Relaxed structures from a DFT study of As on Si's site next to O on C's site in SiC (P63mc)

They can include metastable forms and reference structures, such as a clean host or a free molecule. Learned potentials proposed many of the starting structures, and made any amorphous part.

A periodic cell (AsC199OSi199, charge +1), relaxed in r2SCAN:
400
Lattice="15.3894 0 0 -7.6947 13.3276 0 0 0 20.1543" pbc="T T T"
Si 6.155 0 0
Si 9.233 0.001 0.001
Si 7.694 2.666 -0.002
Si 10.771 2.666 -0.001
Si -3.079 5.331 0.001
Si 0 5.331 0
Si 9.233 5.332 -0.002
Si -4.618 7.998 0
Si -1.539 7.998 0.004
Si 1.54 7.996 0.002
Si -3.079 10.663 0.001
Si -0.001 10.662 0.004
Si 3.078 10.662 0
C 3.075 0.003 1.889
C 6.152 0.001 1.892
C 9.23 0.002 1.891
C 12.307 0.002 1.888
C 15.384 0.003 1.886
C 1.535 2.669 1.886
C 4.615 2.668 1.887
C 7.692 2.667 1.889
C 10.769 2.668 1.889
C 13.847 2.668 1.888
C -0.003 5.334 1.89
C 3.076 5.333 1.888
C 6.154 5.332 1.887
C 9.231 5.333 1.889
C 12.308 5.334 1.891
C -4.62 8 1.892
C -1.543 8.002 1.896
C 1.537 7.998 1.891
C 4.615 7.997 1.888
C 7.692 7.997 1.887
C -3.083 10.665 1.893
C -0.006 10.663 1.896
C 3.074 10.663 1.89
C 6.151 10.664 1.886
C 9.23 10.664 1.889
Si -0.005 1.781 2.514
Si 3.074 1.783 2.511
Si 6.153 1.779 2.517
Si 9.231 1.779 2.518
Si 12.308 1.779 2.517
Si -1.542 4.445 2.518
Si 1.536 4.447 2.516
Si 4.615 4.445 2.516
Si 7.692 4.444 2.517
Si 10.77 4.444 2.518
Si -3.081 7.11 2.52
Si -0.003 7.111 2.52
Si 3.076 7.11 2.517
Si 6.153 7.109 2.516
Si 9.23 7.11 2.517
Si -4.62 9.777 2.519
Si -1.548 9.779 2.528
Si 1.535 9.775 2.52
Si 4.612 9.774 2.516
Si 7.687 9.774 2.511
Si -6.163 12.443 2.511
Si -3.082 12.441 2.519
Si -0.003 12.441 2.52
Si 3.074 12.441 2.518
Si 6.15 12.441 2.514
C -0.007 1.783 4.412
C 3.071 1.788 4.408
C 6.151 1.779 4.415
C 9.229 1.779 4.415
C 12.306 1.78 4.414
C -1.543 4.448 4.415
C 4.614 4.446 4.413
C 7.691 4.445 4.414
C 10.769 4.446 4.415
C 1.534 4.45 4.411
C -3.082 7.112 4.418
C -0.006 7.115 4.416
C 3.074 7.111 4.414
C 6.151 7.109 4.413
C 9.23 7.112 4.415
C -4.626 9.779 4.423
C -1.557 9.784 4.437
C 1.53 9.775 4.416
C 4.608 9.774 4.411
C 7.681 9.774 4.408
C -6.166 12.445 4.409
C -3.088 12.445 4.423
C -0.006 12.441 4.418
C 3.071 12.441 4.415
C 6.148 12.442 4.412
Si 3.066 0.017 5.014
Si 6.153 0.003 5.035
Si 9.229 0.002 5.038
Si 12.303 0.004 5.035
Si 15.377 0.007 5.029
Si 1.53 2.676 5.029
Si 4.613 2.671 5.032
Si 7.692 2.668 5.035
Si 10.768 2.669 5.037
Si 13.843 2.671 5.035
Si -0.005 5.338 5.035
Si 3.074 5.335 5.034
Si 6.153 5.333 5.035
Si 9.23 5.333 5.035
Si 12.307 5.334 5.038
Si -1.544 8 5.042
Si 1.535 7.999 5.038
Si 4.612 7.998 5.034
Si 7.688 7.998 5.032
Si 10.769 7.997 5.035
Si -0.005 10.665 5.042
Si 3.07 10.663 5.035
Si 6.142 10.665 5.029
Si 9.213 10.665 5.014
Si -3.099 10.674 5.056
C 3.056 0.03 6.91
C 6.151 0 6.929
C 9.226 0 6.93
C 12.3 0.004 6.926
C 15.374 0.009 6.924
C 1.527 2.682 6.919
C 4.611 2.667 6.925
C 7.69 2.667 6.926
C 10.766 2.669 6.927
C 13.842 2.674 6.926
C -3.082 5.337 6.93
C -0.005 5.34 6.925
C 3.076 5.334 6.925
C 6.154 5.332 6.927
C 9.23 5.334 6.926
C -4.619 8.001 6.929
C -1.544 8.005 6.931
C 1.537 7.998 6.928
C 4.614 7.997 6.925
C 7.691 8.002 6.925
C -0.01 10.662 6.931
C 3.068 10.662 6.925
C 6.135 10.664 6.919
C 9.197 10.666 6.91
C -3.127 10.691 7.006
Si 1.509 0.919 7.546
Si 4.613 0.89 7.537
Si 9.231 8.888 7.537
Si -4.708 11.604 7.473
Si 7.654 11.562 7.546
Si 7.692 0.892 7.557
Si 10.763 0.893 7.558
Si 13.832 0.899 7.554
Si -0.012 3.567 7.554
Si 3.071 3.559 7.553
Si 6.153 3.555 7.553
Si 9.229 3.557 7.556
Si 12.303 3.56 7.558
Si -1.541 6.223 7.561
Si 1.537 6.222 7.558
Si 4.615 6.221 7.555
Si 7.693 6.222 7.553
Si 10.768 6.22 7.557
Si -3.081 8.878 7.569
Si 0.001 8.885 7.563
Si 3.075 8.885 7.558
Si 6.148 8.888 7.553
Si -1.534 11.557 7.569
Si 1.535 11.551 7.562
Si 4.6 11.554 7.554
O -5.176 11.874 9.175
C 4.59 0.836 9.434
C 1.492 0.943 9.447
C 13.827 0.902 9.45
C 6.149 3.543 9.45
C 3.075 3.551 9.45
C 7.701 6.231 9.45
C 6.157 8.889 9.45
C 9.266 8.934 9.434
C 7.624 11.565 9.447
C 7.688 0.888 9.454
C 10.762 0.894 9.454
C -0.013 3.566 9.45
C 9.227 3.558 9.453
C 12.301 3.561 9.454
C -1.528 6.205 9.458
C 1.545 6.214 9.454
C 4.62 6.218 9.452
C 10.77 6.226 9.454
C -3.027 8.801 9.464
C 0.019 8.874 9.461
C 3.086 8.883 9.454
C -1.44 11.549 9.464
C 1.557 11.548 9.458
C 4.6 11.556 9.45
Si 3.003 0.077 10.046
Si 9.13 10.688 10.046
Si 12.296 0.005 10.077
Si 15.352 0.022 10.074
Si 1.518 2.699 10.078
Si 4.607 2.656 10.072
Si 7.694 2.665 10.077
Si 10.766 2.669 10.078
Si 13.839 2.677 10.077
Si -3.076 5.334 10.08
Si 0.005 5.328 10.08
Si 3.084 5.329 10.077
Si 6.156 5.331 10.075
Si 9.234 5.332 10.077
Si -4.607 7.991 10.085
Si -1.496 7.964 10.097
Si 1.555 7.987 10.082
Si 4.621 7.992 10.077
Si 7.698 8.01 10.072
As -3.051 10.647 10.133
Si 0.05 10.641 10.097
Si 3.083 10.659 10.08
Si 6.116 10.663 10.078
Si -1.53 13.322 10.085
Si 1.538 13.325 10.08
C -6.122 10.684 11.916
C -4.619 13.288 11.916
C 12.309 0.001 11.965
C 15.384 0.003 11.96
C -1.541 2.667 11.965
C 1.54 2.662 11.964
C 4.619 2.652 11.957
C 7.696 2.662 11.965
C 10.772 2.666 11.966
C -3.074 5.332 11.968
C 0.009 5.323 11.97
C 3.085 5.325 11.965
C 6.162 5.328 11.963
C 9.237 5.332 11.965
C -4.607 7.999 11.967
C -1.516 7.981 11.982
C 1.553 7.989 11.972
C 4.626 7.994 11.965
C 7.707 8.001 11.957
C 0.025 10.65 11.982
C 3.09 10.658 11.97
C 6.159 10.663 11.964
C -1.536 13.319 11.967
C 1.54 13.325 11.968
C -3.009 10.622 12.08
Si -0.004 1.78 12.597
Si 3.079 1.769 12.58
Si 6.161 1.772 12.598
Si 9.236 1.775 12.599
Si 12.31 1.778 12.598
Si -1.535 4.442 12.6
Si 1.547 4.439 12.602
Si 4.622 4.437 12.594
Si 7.699 4.44 12.597
Si 10.776 4.442 12.599
Si -3.064 7.104 12.605
Si 0.019 7.094 12.61
Si 3.089 7.101 12.601
Si 6.163 7.107 12.594
Si 9.241 7.106 12.598
Si -1.484 9.742 12.646
Si -4.601 9.765 12.608
Si 1.56 9.765 12.61
Si 4.624 9.769 12.602
Si 7.702 9.777 12.58
Si -6.164 12.444 12.591
Si -3.063 12.43 12.608
Si 0.011 12.429 12.605
Si 3.08 12.436 12.6
Si 6.151 12.441 12.597
C 0.001 1.775 14.49
C 3.081 1.764 14.476
C 6.16 1.772 14.49
C 9.237 1.774 14.493
C 12.313 1.776 14.492
C -1.535 4.441 14.494
C 1.546 4.437 14.494
C 4.622 4.436 14.488
C 7.7 4.44 14.491
C 10.777 4.442 14.493
C -3.07 7.108 14.498
C 0.012 7.1 14.502
C 3.087 7.103 14.494
C 6.164 7.107 14.488
C 9.24 7.107 14.49
C -4.613 9.773 14.494
C -1.513 9.759 14.526
C 1.552 9.768 14.502
C 4.625 9.771 14.494
C 7.708 9.777 14.476
C -6.152 12.437 14.481
C -3.075 12.437 14.494
C 0.004 12.433 14.498
C 3.081 12.436 14.494
C 6.158 12.439 14.49
Si 0.001 0 15.113
Si 12.313 0 15.117
Si -1.538 2.665 15.117
Si 1.542 2.66 15.112
Si 4.621 2.659 15.11
Si 7.699 2.663 15.116
Si 10.775 2.664 15.117
Si -3.074 5.329 15.12
Si 0.006 5.325 15.122
Si 3.084 5.326 15.117
Si 6.161 5.328 15.114
Si 9.238 5.329 15.116
Si -4.611 7.993 15.12
Si -1.526 7.985 15.134
Si 1.549 7.991 15.124
Si 4.624 7.993 15.117
Si 7.702 7.996 15.11
Si -6.15 10.662 15.116
Si -3.065 10.655 15.12
Si 0.016 10.657 15.134
Si 3.087 10.66 15.122
Si 6.162 10.662 15.112
Si -4.614 13.323 15.116
Si -1.533 13.325 15.12
Si 1.543 13.325 15.12
C 12.314 -0.001 17.004
C -1.537 2.664 17.004
C 1.543 2.662 17
C 4.617 2.662 16.999
C 7.696 2.664 17.004
C 10.774 2.665 17.005
C -3.075 5.33 17.008
C 0.003 5.328 17.009
C 3.081 5.328 17.004
C 6.158 5.33 17.001
C 9.236 5.331 17.004
C -4.613 7.996 17.006
C -1.534 7.99 17.017
C 1.544 7.994 17.01
C 4.621 7.995 17.004
C 7.698 7.998 16.999
C -6.153 10.662 17.002
C -3.074 10.66 17.007
C 0.008 10.661 17.017
C 3.083 10.661 17.009
C 6.161 10.661 17
C -7.692 13.326 17.001
C -4.615 13.325 17.002
C -1.537 13.325 17.006
C 1.541 13.326 17.008
Si 1.54 0.887 17.634
Si 4.619 0.887 17.634
Si 7.697 0.887 17.637
Si 10.774 0.888 17.636
Si 13.852 0.888 17.634
Si 0.002 3.551 17.635
Si 3.08 3.552 17.633
Si 6.157 3.553 17.632
Si 9.235 3.553 17.635
Si 12.313 3.553 17.636
Si -1.536 6.215 17.643
Si 1.542 6.217 17.638
Si 4.619 6.218 17.635
Si 7.697 6.219 17.632
Si 10.775 6.218 17.637
Si -3.074 8.882 17.64
Si 0.005 8.882 17.643
Si 3.082 8.884 17.638
Si 6.159 8.885 17.633
Si 9.236 8.885 17.634
Si -4.613 11.549 17.635
Si -1.534 11.549 17.64
Si 1.544 11.55 17.643
Si 4.621 11.55 17.635
Si 7.697 11.55 17.634
C 1.539 0.888 19.529
C 4.616 0.888 19.53
C 7.694 0.888 19.532
C 10.772 0.889 19.531
C 13.85 0.889 19.529
C 0 3.554 19.53
C 3.078 3.554 19.529
C 6.155 3.554 19.528
C 9.233 3.555 19.53
C 12.311 3.555 19.531
C -1.539 6.219 19.537
C 1.539 6.219 19.532
C 4.617 6.219 19.529
C 7.694 6.22 19.528
C 10.772 6.221 19.532
C -3.078 8.886 19.535
C 0.001 8.885 19.537
C 3.079 8.885 19.532
C 6.156 8.886 19.529
C 9.234 8.886 19.53
C -4.617 11.551 19.531
C -1.539 11.55 19.535
C 1.539 11.551 19.537
C 4.617 11.551 19.53
C 7.695 11.551 19.529
Si -0.002 0.001 20.15
Si 3.077 0.001 20.152
Si 12.31 0.001 20.152
Si -1.54 2.666 20.152
Si 1.538 2.666 20.151
Si 4.616 2.666 20.151
Si 3.078 5.331 20.152
Si 6.155 5.331 20.151
Si 4.617 7.996 20.152
Si 7.694 7.997 20.151
Si -6.157 10.662 20.152
Si 6.155 10.663 20.151
